Relaxed surfaces of TaMg2B4 (R-3m)

Miller indices refer to the conventional cell with roughly a = 3.1 Å, c = 28.2 Å. A slab's termination, or an adsorbate's site, needn't be the most stable one. Unless it was free, the lattice is the bulk crystal's, which may come from another functional.

A (0001) slab (8 B, 4 Mg and 2 Ta atoms), relaxed in r2SCAN:
14
Lattice="3.0538 0 0 -1.5269 2.6447 0 0 0 31.4241" pbc="T T F"
Mg 0 0 7.409
B 1.527 0.882 9.246
B 0 1.763 9.245
Ta 0 0 10.942
B 1.527 0.882 12.636
B 0 1.763 12.633
Mg 0 0 14.421
Mg 0 1.763 17.003
B 0 0 18.791
B 1.527 0.882 18.788
Ta 0 1.763 20.483
B 0 0 22.18
B 1.527 0.882 22.178
Mg 0 1.763 24.015
